Relaxed structures from a DFT study of Al on Hf's site in HfO2 (P21/c)

They can include metastable forms, forms that only their symmetry keeps from distorting, and reference structures, such as a clean host or a free molecule. Many lattices were held, and may come from another functional. Learned potentials proposed many of the starting structures, and made any amorphous part.

A supercell with the defect (1 Al, 31 Hf and 64 O atoms, charge -1), relaxed in r2SCAN:
96
Lattice="1.7293 0 -10.4475 9.3624 0 5.2101 -5.1136 -10.3633 0.0068" pbc="T T T"
O -1.312 -8.65 -9.64
Hf 0.389 -2.376 -9.37
Hf -2.561 -10.087 -8.925
O 4.312 -0.864 -8.658
O -0.762 -6.044 -8.639
O 1.04 -9.03 -7.958
O 1.073 -3.826 -7.958
O 1.545 -6.514 -7.728
O 1.53 -1.295 -7.723
O -1.784 -9.487 -7.033
O 3.358 -4.321 -7.02
Hf 5.059 -0.214 -6.778
Hf -0.022 -5.39 -6.748
Hf 5.056 -5.439 -6.689
Hf 2.181 -8.004 -6.313
Hf 2.186 -2.798 -6.313
Hf 7.289 -2.82 -6.31
O 3.898 -6.951 -6.015
O -1.171 -6.905 -6.021
O 3.912 -1.724 -6.037
O 0.614 -9.114 -5.341
O 5.672 -9.106 -5.344
O 5.735 -3.954 -5.333
O 0.649 -3.93 -5.339
O 1.13 -6.45 -5.109
O 1.125 -1.254 -5.11
O 6.223 -1.258 -5.124
O 6.112 -6.53 -5.003
O 2.96 -8.652 -4.442
O -2.177 -8.638 -4.417
O 2.963 -3.474 -4.429
O 8.042 -3.473 -4.433
Al 4.512 -7.642 -4.325
Hf -0.46 -7.55 -4.138
Hf -0.435 -2.387 -4.137
Hf 4.672 -2.363 -4.133
Hf -3.354 -10.128 -3.697
Hf 1.773 -10.121 -3.718
Hf 1.867 -5.029 -3.703
Hf 6.828 -5.016 -3.686
O 3.597 -6.168 -3.44
O -1.644 -6.055 -3.41
O 3.476 -0.866 -3.425
O 8.593 -0.861 -3.436
O 5.28 -8.849 -2.809
O 0.184 -9.027 -2.729
O 0.226 -3.872 -2.737
O 5.308 -3.816 -2.724
O 0.689 -6.523 -2.503
O 0.678 -1.346 -2.503
O 5.795 -1.319 -2.504
O 5.957 -6.341 -2.302
O -2.629 -9.489 -1.793
O 2.496 -9.486 -1.819
O 2.538 -4.335 -1.835
O 7.674 -4.249 -1.829
Hf -0.887 -5.401 -1.536
Hf 4.261 -5.449 -1.538
Hf 4.216 -0.212 -1.534
Hf 9.333 -0.187 -1.548
Hf 1.327 -7.99 -1.09
Hf 6.424 -7.949 -1.119
Hf 1.334 -2.831 -1.11
Hf 6.449 -2.807 -1.1
O -2.095 -6.885 -0.792
O 3.035 -6.9 -0.78
O 3.049 -1.736 -0.824
O 8.17 -1.689 -0.81
O -0.247 -9.105 -0.119
O 4.867 -9.104 -0.128
O -0.241 -3.927 -0.124
O 4.889 -3.935 -0.115
O 0.242 -6.438 0.106
O 0.239 -1.256 0.103
O 5.351 -1.257 0.105
O 5.333 -6.46 0.18
O 2.063 -8.654 0.802
O 2.076 -3.479 0.788
O 7.199 -3.468 0.792
Hf 3.774 -7.554 1.109
Hf -1.329 -7.548 1.083
Hf 3.777 -2.367 1.083
Hf 0.89 -10.158 1.523
Hf 0.894 -4.966 1.528
Hf 5.991 -4.951 1.529
O 2.598 -6.065 1.835
O 7.727 -0.884 1.791
O 4.43 -9.029 2.497
O 4.427 -3.843 2.502
O 4.908 -1.334 2.713
O 4.907 -6.502 2.784
O 1.623 -9.516 3.403
O 6.762 -4.299 3.401
Hf 8.467 -0.226 3.689
Hf 5.528 -7.984 4.173
O 7.281 -1.726 4.401

A supercell with the defect (1 Al, 31 Hf and 64 O atoms, charge -1), relaxed in HSE06:
96
Lattice="1.7293 0 -10.4475 9.3624 0 5.2101 -5.1136 -10.3633 0.0068" pbc="T T T"
O -1.301 -8.666 -9.658
Hf 0.383 -2.377 -9.37
Hf -2.558 -10.085 -8.929
O -0.772 -6.06 -8.621
O 4.303 -0.878 -8.642
O 1.051 -9.03 -7.965
O 1.084 -3.825 -7.965
O 1.535 -6.511 -7.719
O 1.518 -1.289 -7.713
O -1.773 -9.47 -7.052
O 3.369 -4.305 -7.037
Hf 5.054 -0.214 -6.778
Hf -0.028 -5.39 -6.747
Hf 5.052 -5.441 -6.688
Hf 2.187 -8.004 -6.312
Hf 2.191 -2.798 -6.313
Hf 7.293 -2.823 -6.31
O -1.181 -6.889 -6.004
O 3.887 -6.933 -5.997
O 3.901 -1.706 -6.02
O 5.7 -9.121 -5.365
O 0.627 -9.114 -5.349
O 5.745 -3.956 -5.34
O 0.658 -3.928 -5.348
O 1.12 -6.451 -5.099
O 1.113 -1.258 -5.1
O 6.212 -1.261 -5.114
O 6.103 -6.533 -4.995
O 2.971 -8.664 -4.456
O 8.051 -3.489 -4.452
O -2.167 -8.653 -4.436
O 2.973 -3.49 -4.447
Al 4.505 -7.626 -4.314
Hf -0.464 -7.549 -4.137
Hf -0.44 -2.387 -4.135
Hf 4.667 -2.362 -4.132
Hf -3.348 -10.126 -3.7
Hf 1.778 -10.12 -3.719
Hf 1.865 -5.025 -3.702
Hf 6.83 -5.017 -3.683
O 3.584 -6.172 -3.421
O -1.653 -6.071 -3.393
O 3.466 -0.881 -3.409
O 8.582 -0.878 -3.419
O 5.295 -8.842 -2.826
O 0.195 -9.028 -2.737
O 0.236 -3.873 -2.744
O 5.318 -3.815 -2.733
O 0.678 -6.521 -2.494
O 0.667 -1.347 -2.495
O 5.783 -1.317 -2.495
O 5.949 -6.331 -2.291
O 2.547 -4.319 -1.85
O -2.617 -9.474 -1.813
O 2.504 -9.473 -1.834
O 7.682 -4.235 -1.846
Hf -0.892 -5.403 -1.534
Hf 4.255 -5.447 -1.534
Hf 4.211 -0.213 -1.533
Hf 9.325 -0.193 -1.544
Hf 1.331 -7.992 -1.091
Hf 6.428 -7.949 -1.123
Hf 1.337 -2.832 -1.108
Hf 6.452 -2.81 -1.101
O -2.104 -6.87 -0.774
O 3.025 -6.886 -0.765
O 3.037 -1.72 -0.807
O 8.159 -1.678 -0.793
O -0.237 -9.104 -0.127
O 4.879 -9.104 -0.143
O -0.23 -3.929 -0.131
O 4.9 -3.934 -0.122
O 0.232 -6.441 0.116
O 0.226 -1.265 0.113
O 5.339 -1.259 0.114
O 5.321 -6.461 0.188
O 2.073 -8.671 0.784
O 2.087 -3.496 0.772
O 7.21 -3.485 0.775
Hf 3.769 -7.554 1.108
Hf -1.333 -7.547 1.084
Hf 3.772 -2.364 1.085
Hf 0.894 -10.157 1.523
Hf 0.898 -4.966 1.529
Hf 5.996 -4.95 1.527
O 7.716 -0.9 1.805
O 2.587 -6.082 1.852
O 4.442 -9.032 2.481
O 4.441 -3.842 2.493
O 4.897 -1.331 2.722
O 4.895 -6.502 2.792
O 1.635 -9.499 3.387
O 6.772 -4.285 3.384
Hf 8.464 -0.231 3.688
Hf 5.532 -7.988 4.17
O 7.269 -1.711 4.418

A supercell with the defect (1 Al, 31 Hf and 64 O atoms, charge -1), relaxed in PBEsol:
96
Lattice="1.7293 0 -10.4475 9.3624 0 5.2101 -5.1136 -10.3633 0.0068" pbc="T T T"
O -1.311 -8.65 -9.641
Hf 0.391 -2.371 -9.369
Hf -2.56 -10.086 -8.925
O 4.311 -0.863 -8.657
O -0.763 -6.042 -8.639
O 1.04 -9.029 -7.956
O 1.071 -3.826 -7.955
O 1.544 -6.515 -7.731
O 1.531 -1.3 -7.726
O -1.781 -9.49 -7.033
O 3.359 -4.321 -7.023
Hf 5.063 -0.219 -6.776
Hf -0.021 -5.395 -6.747
Hf 5.059 -5.441 -6.692
Hf 2.176 -8.008 -6.315
Hf 2.184 -2.803 -6.313
Hf 7.287 -2.825 -6.31
O -1.175 -6.907 -6.022
O 3.893 -6.948 -6.019
O 3.911 -1.725 -6.036
O 0.613 -9.115 -5.339
O 5.675 -9.109 -5.342
O 5.735 -3.954 -5.33
O 0.649 -3.932 -5.336
O 1.127 -6.448 -5.112
O 1.124 -1.252 -5.113
O 6.222 -1.256 -5.126
O 6.114 -6.527 -5.011
O -2.176 -8.637 -4.416
O 2.956 -8.648 -4.44
O 2.964 -3.471 -4.43
O 8.042 -3.471 -4.432
Al 4.516 -7.632 -4.319
Hf -0.457 -7.545 -4.137
Hf -0.433 -2.381 -4.136
Hf 4.673 -2.358 -4.133
Hf -3.356 -10.124 -3.696
Hf 1.77 -10.116 -3.717
Hf 1.861 -5.021 -3.703
Hf 6.826 -5.011 -3.687
O 3.589 -6.159 -3.438
O -1.645 -6.054 -3.41
O 3.475 -0.865 -3.424
O 8.592 -0.86 -3.435
O 5.282 -8.858 -2.802
O 0.185 -9.026 -2.726
O 0.226 -3.871 -2.735
O 5.308 -3.816 -2.722
O 0.687 -6.524 -2.505
O 0.678 -1.347 -2.505
O 5.795 -1.32 -2.505
O 5.951 -6.352 -2.314
O -2.627 -9.491 -1.793
O 2.498 -9.488 -1.817
O 2.539 -4.334 -1.834
O 7.671 -4.256 -1.826
Hf 4.262 -5.452 -1.537
Hf -0.885 -5.406 -1.535
Hf 4.218 -0.217 -1.532
Hf 9.338 -0.192 -1.547
Hf 1.325 -7.995 -1.091
Hf 6.422 -7.956 -1.118
Hf 1.331 -2.835 -1.109
Hf 6.447 -2.812 -1.1
O -2.096 -6.887 -0.793
O 3.035 -6.902 -0.78
O 3.047 -1.735 -0.822
O 8.17 -1.693 -0.81
O -0.247 -9.106 -0.116
O 4.867 -9.104 -0.124
O -0.241 -3.929 -0.121
O 4.888 -3.935 -0.113
O 0.241 -6.437 0.104
O 0.239 -1.257 0.101
O 5.35 -1.256 0.103
O 5.334 -6.457 0.174
O 2.064 -8.652 0.802
O 2.077 -3.478 0.788
O 7.2 -3.465 0.793
Hf -1.327 -7.543 1.083
Hf 3.777 -7.549 1.109
Hf 3.78 -2.362 1.084
Hf 0.888 -10.152 1.523
Hf 0.89 -4.961 1.527
Hf 5.99 -4.947 1.527
O 2.597 -6.062 1.834
O 7.726 -0.882 1.791
O 4.431 -9.028 2.5
O 4.428 -3.843 2.504
O 4.909 -1.336 2.712
O 4.908 -6.503 2.778
O 1.624 -9.517 3.405
O 6.762 -4.301 3.401
Hf 8.47 -0.231 3.69
Hf 5.526 -7.989 4.17
O 7.279 -1.728 4.402

A supercell with the defect (1 Al, 31 Hf and 64 O atoms, charge -1), relaxed in RPBE:
96
Lattice="1.7293 0 -10.4475 9.3624 0 5.2101 -5.1136 -10.3633 0.0068" pbc="T T T"
O -1.331 -8.62 -9.606
Hf 0.393 -2.376 -9.372
Hf -2.565 -10.089 -8.923
O -0.74 -6.008 -8.676
O 4.33 -0.834 -8.69
O 1.024 -9.027 -7.947
O 1.056 -3.824 -7.948
O 1.56 -6.521 -7.74
O 1.546 -1.305 -7.736
O -1.81 -9.526 -6.997
O 3.334 -4.354 -6.987
Hf 5.062 -0.214 -6.778
Hf -0.017 -5.392 -6.749
Hf 5.06 -5.438 -6.691
Hf 2.178 -8.004 -6.311
Hf 2.182 -2.799 -6.312
Hf 7.284 -2.819 -6.31
O -1.153 -6.941 -6.058
O 3.936 -1.761 -6.071
O 3.919 -6.981 -6.047
O 0.597 -9.117 -5.33
O 5.647 -9.101 -5.324
O 5.721 -3.957 -5.322
O 0.636 -3.935 -5.327
O 1.141 -6.445 -5.122
O 6.238 -1.25 -5.135
O 1.142 -1.247 -5.122
O 6.126 -6.528 -5.013
O -2.199 -8.605 -4.381
O 2.943 -8.62 -4.41
O 2.944 -3.442 -4.396
O 8.019 -3.437 -4.399
Al 4.524 -7.644 -4.32
Hf -0.457 -7.549 -4.139
Hf -0.431 -2.385 -4.139
Hf 4.677 -2.362 -4.134
Hf -3.359 -10.128 -3.693
Hf 1.77 -10.118 -3.717
Hf 1.868 -5.03 -3.704
Hf 6.827 -5.014 -3.688
O 3.611 -6.147 -3.469
O 3.497 -0.833 -3.458
O 8.617 -0.828 -3.47
O -1.624 -6.02 -3.445
O 5.258 -8.851 -2.795
O 0.168 -9.021 -2.718
O 0.211 -3.868 -2.728
O 5.292 -3.817 -2.714
O 0.703 -6.526 -2.515
O 0.694 -1.348 -2.514
O 5.812 -1.323 -2.514
O 5.958 -6.364 -2.33
O -2.651 -9.522 -1.758
O 2.476 -9.517 -1.785
O 2.52 -4.364 -1.806
O 7.653 -4.282 -1.794
Hf 9.343 -0.183 -1.553
Hf 4.266 -5.452 -1.541
Hf -0.883 -5.4 -1.539
Hf 4.219 -0.211 -1.534
Hf 1.323 -7.989 -1.089
Hf 6.418 -7.953 -1.115
Hf 1.33 -2.831 -1.11
Hf 6.446 -2.805 -1.098
O 3.07 -1.767 -0.857
O -2.074 -6.919 -0.827
O 3.053 -6.928 -0.807
O 8.192 -1.719 -0.843
O -0.262 -9.108 -0.109
O 4.849 -9.106 -0.113
O -0.257 -3.93 -0.115
O 4.872 -3.938 -0.106
O 0.256 -6.432 0.095
O 5.365 -1.252 0.094
O 0.257 -1.249 0.091
O 5.349 -6.455 0.167
O 2.04 -8.617 0.838
O 2.054 -3.447 0.819
O 7.177 -3.432 0.828
Hf 3.779 -7.552 1.11
Hf -1.324 -7.548 1.082
Hf 3.78 -2.367 1.082
Hf 0.887 -10.157 1.524
Hf 0.888 -4.966 1.528
Hf 5.985 -4.95 1.531
O 2.619 -6.03 1.804
O 7.751 -0.848 1.759
O 4.415 -9.024 2.513
O 4.407 -3.841 2.514
O 4.923 -1.34 2.702
O 4.924 -6.505 2.772
O 1.599 -9.551 3.439
O 6.737 -4.334 3.436
Hf 8.471 -0.223 3.691
Hf 5.524 -7.983 4.176
O 7.304 -1.761 4.366
